Relaxed structures: P-6m2 InSe(0001) on Pnma Sr2Ge(100)

7 cells of InSe(0001) on 2 of Sr2Ge(100), with [5-4-10] along [010]; the film is strained by +3.7% and −3.5% in the plane and −0.1% along its normal. The learned potential PET-MAD placed the film on the substrate, for up to three pairs of terminations. DFT then relaxed up to 6 Å on each side of the interface, with the rest of the substrate held and the rest of the film rigid, and the same atoms of each slab alone.

The interface (24 Ge, 56 In, 56 Se and 48 Sr atoms), relaxed in r2SCAN+rVV10:
184
Lattice="-10.2805 0 0 -5.1402 -9.5694 0 0 0 71.68" pbc="T T F"
Sr -8.994 -1.841 7.535
Sr -3.854 -1.841 7.535
Sr -8.996 -5.787 8.018
Sr -3.856 -5.787 8.018
Ge -11.565 -3.706 8.766
Ge -6.424 -3.706 8.766
Ge -14.133 -8.588 9.239
Ge -8.993 -8.588 9.239
Sr -6.422 -0.573 9.89
Sr -1.282 -0.573 9.89
Sr -11.559 -6.454 10.866
Sr -6.419 -6.454 10.866
Sr -8.991 -3.097 11.228
Sr -3.851 -3.097 11.228
Sr -14.136 -8.824 12.393
Sr -8.996 -8.824 12.393
Ge -6.425 -0.974 13.094
Ge -1.285 -0.974 13.094
Ge -8.995 -5.759 13.152
Ge -3.855 -5.759 13.152
Sr -11.566 -4.032 13.918
Sr -6.425 -4.032 13.918
Sr -11.566 -7.893 15
Sr -6.425 -7.893 15
Sr -8.995 -1.677 15.301
Sr -3.855 -1.677 15.301
Sr -8.995 -5.537 16.383
Sr -3.855 -5.537 16.383
Ge -11.566 -3.81 17.149
Ge -6.425 -3.81 17.149
Ge -14.136 -8.595 17.207
Ge -8.995 -8.595 17.207
Sr -6.425 -0.753 17.973
Sr -1.285 -0.753 17.973
Sr -11.566 -6.461 19.055
Sr -6.425 -6.461 19.055
Sr -8.995 -3.108 19.356
Sr -3.855 -3.108 19.356
Sr -14.136 -8.817 20.438
Sr -8.995 -8.817 20.438
Ge -6.425 -0.974 21.205
Ge -1.285 -0.974 21.205
Ge -8.995 -5.759 21.262
Ge -3.855 -5.759 21.262
Sr -11.566 -4.032 22.029
Sr -6.425 -4.032 22.029
Sr -11.566 -7.893 23.11
Sr -6.425 -7.893 23.11
Sr -8.995 -1.677 23.412
Sr -3.855 -1.677 23.412
Sr -8.995 -5.537 24.493
Sr -3.855 -5.537 24.493
Ge -14.136 -8.595 25.317
Ge -8.995 -8.595 25.317
Ge -11.566 -3.81 25.26
Ge -6.425 -3.81 25.26
Sr -6.438 -0.768 26.025
Sr -1.268 -0.772 26.033
Sr -11.581 -6.372 27.277
Sr -6.409 -6.371 27.296
Sr -3.872 -3.132 27.646
Sr -8.989 -3.137 27.717
Sr -8.975 -8.983 28.475
Sr -14.137 -8.954 28.576
Ge -6.406 -1.041 29.142
Ge -1.286 -1.041 29.154
Ge -8.996 -5.899 29.526
Ge -3.863 -5.853 29.521
Sr -11.681 -3.787 30.681
Sr -6.335 -3.767 30.736
Sr -11.387 -7.82 30.964
Sr -6.546 -7.778 31.054
Se -9.109 -8.381 33.29
Se -3.269 -2.983 33.324
Se -6.908 -1.568 33.309
Se -9.87 -4.259 33.352
Se -0.316 -0.186 33.388
Se -6.193 -5.654 33.481
Se -12.787 -7.024 33.595
In -8.535 -6.161 34.693
In -9.157 -2.05 34.698
In -2.627 -0.731 34.663
In -11.336 -8.962 34.759
In -4.825 -7.587 34.795
In -12.106 -4.704 34.766
In -5.522 -3.345 34.752
In -11.266 -8.883 37.547
In -8.348 -6.137 37.511
In -12.012 -4.761 37.545
In -5.394 -3.4 37.545
In -9.077 -2.027 37.508
In -2.46 -0.666 37.491
In -4.669 -7.505 37.561
Se -9.014 -8.379 38.775
Se -12.686 -7.012 38.775
Se -6.077 -5.645 38.775
Se -9.748 -4.278 38.775
Se -3.139 -2.911 38.775
Se -6.811 -1.544 38.775
Se -0.202 -0.177 38.775
Se -11.242 -8.848 41.902
Se -4.633 -7.481 41.902
Se -8.305 -6.114 41.902
Se -11.976 -4.747 41.902
Se -5.368 -3.38 41.902
Se -9.039 -2.013 41.902
Se -2.43 -0.646 41.902
In -13.496 -9.334 43.164
In -6.887 -7.967 43.164
In -10.558 -6.6 43.164
In -3.949 -5.232 43.164
In -7.621 -3.866 43.164
In -11.293 -2.498 43.164
In -4.684 -1.131 43.164
In -13.492 -9.335 45.95
In -6.883 -7.968 45.95
In -10.555 -6.601 45.95
In -3.946 -5.234 45.95
In -7.618 -3.867 45.95
In -11.289 -2.5 45.95
In -4.68 -1.133 45.95
Se -11.239 -8.853 47.212
Se -4.63 -7.486 47.212
Se -8.302 -6.119 47.212
Se -11.973 -4.752 47.212
Se -5.364 -3.385 47.212
Se -9.036 -2.018 47.212
Se -2.427 -0.651 47.212
Se -9.018 -8.374 50.341
Se -12.689 -7.007 50.341
Se -6.08 -5.64 50.341
Se -9.752 -4.273 50.341
Se -3.143 -2.906 50.341
Se -6.814 -1.539 50.341
Se -0.206 -0.172 50.341
In -11.274 -8.862 51.605
In -4.665 -7.495 51.605
In -8.336 -6.128 51.605
In -12.008 -4.76 51.605
In -5.399 -3.393 51.605
In -9.07 -2.026 51.605
In -2.462 -0.659 51.605
In -11.27 -8.864 54.392
In -4.661 -7.497 54.392
In -8.333 -6.129 54.392
In -12.004 -4.762 54.392
In -5.395 -3.395 54.392
In -9.067 -2.028 54.392
In -2.458 -0.661 54.392
Se -9.014 -8.379 55.655
Se -12.686 -7.012 55.655
Se -6.077 -5.645 55.655
Se -9.748 -4.278 55.655
Se -3.139 -2.911 55.655
Se -6.811 -1.544 55.655
Se -0.202 -0.177 55.655
Se -11.242 -8.848 58.782
Se -4.633 -7.481 58.782
Se -8.305 -6.114 58.782
Se -11.976 -4.747 58.782
Se -5.368 -3.38 58.782
Se -9.039 -2.013 58.782
Se -2.43 -0.646 58.782
In -13.496 -9.334 60.044
In -6.887 -7.967 60.044
In -10.558 -6.6 60.044
In -3.949 -5.232 60.044
In -7.621 -3.866 60.044
In -11.293 -2.498 60.044
In -4.684 -1.131 60.044
In -13.492 -9.334 62.832
In -6.883 -7.966 62.832
In -10.554 -6.599 62.832
In -3.945 -5.232 62.832
In -7.617 -3.865 62.832
In -11.289 -2.498 62.832
In -4.68 -1.131 62.832
Se -11.237 -8.85 64.097
Se -4.628 -7.483 64.097
Se -8.299 -6.116 64.097
Se -11.971 -4.749 64.097
Se -5.362 -3.381 64.097
Se -9.034 -2.014 64.097
Se -2.425 -0.647 64.097

The strained slab of P-6m2 InSe(0001) alone (56 In and 56 Se atoms), relaxed in r2SCAN+rVV10:
112
Lattice="-10.2805 0 0 -5.1402 -9.5694 0 0 0 44.8" pbc="T T F"
Se -9.055 -8.386 7.079
Se -12.727 -7.019 7.08
Se -6.115 -5.65 7.079
Se -9.787 -4.285 7.08
Se -3.177 -2.918 7.079
Se -6.851 -1.55 7.08
Se -0.243 -0.183 7.079
In -11.31 -8.872 8.343
In -4.702 -7.505 8.343
In -8.371 -6.139 8.342
In -12.044 -4.772 8.343
In -5.434 -3.404 8.343
In -9.107 -2.037 8.343
In -2.498 -0.67 8.342
In -11.315 -8.877 11.138
In -4.706 -7.51 11.137
In -8.377 -6.143 11.137
In -12.049 -4.776 11.138
In -5.44 -3.409 11.137
In -9.112 -2.042 11.137
In -2.503 -0.675 11.137
Se -9.057 -8.389 12.399
Se -12.729 -7.021 12.399
Se -6.12 -5.654 12.399
Se -9.792 -4.287 12.399
Se -3.183 -2.92 12.399
Se -6.854 -1.553 12.399
Se -0.245 -0.186 12.399
Se -11.285 -8.857 15.526
Se -4.676 -7.49 15.526
Se -8.348 -6.123 15.526
Se -12.02 -4.756 15.526
Se -5.411 -3.389 15.526
Se -9.083 -2.022 15.526
Se -2.474 -0.655 15.526
In -13.539 -9.343 16.788
In -6.93 -7.976 16.788
In -10.602 -6.609 16.788
In -3.993 -5.242 16.788
In -7.664 -3.875 16.788
In -11.336 -2.507 16.788
In -4.727 -1.141 16.788
In -13.536 -9.344 19.574
In -6.927 -7.977 19.574
In -10.598 -6.61 19.574
In -3.989 -5.243 19.574
In -7.661 -3.876 19.574
In -11.332 -2.509 19.574
In -4.724 -1.142 19.574
Se -11.282 -8.862 20.836
Se -4.673 -7.495 20.836
Se -8.345 -6.128 20.836
Se -12.017 -4.761 20.836
Se -5.408 -3.394 20.836
Se -9.079 -2.027 20.836
Se -2.47 -0.66 20.836
Se -9.061 -8.383 23.965
Se -12.732 -7.016 23.965
Se -6.123 -5.649 23.965
Se -9.795 -4.282 23.965
Se -3.186 -2.915 23.965
Se -6.858 -1.548 23.965
Se -0.249 -0.181 23.965
In -11.317 -8.871 25.229
In -4.708 -7.504 25.229
In -8.38 -6.137 25.229
In -12.051 -4.769 25.229
In -5.442 -3.402 25.229
In -9.114 -2.035 25.229
In -2.505 -0.668 25.229
In -11.313 -8.873 28.016
In -4.704 -7.506 28.016
In -8.376 -6.138 28.016
In -12.047 -4.771 28.016
In -5.439 -3.404 28.016
In -9.11 -2.037 28.016
In -2.501 -0.67 28.016
Se -9.057 -8.389 29.279
Se -12.729 -7.021 29.279
Se -6.12 -5.654 29.279
Se -9.792 -4.287 29.279
Se -3.183 -2.92 29.279
Se -6.854 -1.553 29.279
Se -0.245 -0.186 29.279
Se -11.285 -8.857 32.406
Se -4.676 -7.49 32.406
Se -8.348 -6.123 32.406
Se -12.02 -4.756 32.406
Se -5.411 -3.389 32.406
Se -9.083 -2.022 32.406
Se -2.474 -0.655 32.406
In -13.539 -9.343 33.668
In -6.93 -7.976 33.668
In -10.602 -6.609 33.668
In -3.993 -5.242 33.668
In -7.664 -3.875 33.668
In -11.336 -2.507 33.668
In -4.727 -1.141 33.668
In -13.535 -9.343 36.456
In -6.926 -7.976 36.456
In -10.598 -6.609 36.456
In -3.989 -5.241 36.456
In -7.66 -3.874 36.456
In -11.332 -2.507 36.456
In -4.723 -1.14 36.456
Se -11.28 -8.859 37.721
Se -4.671 -7.492 37.721
Se -8.343 -6.125 37.721
Se -12.014 -4.758 37.721
Se -5.405 -3.391 37.721
Se -9.077 -2.023 37.721
Se -2.468 -0.656 37.721
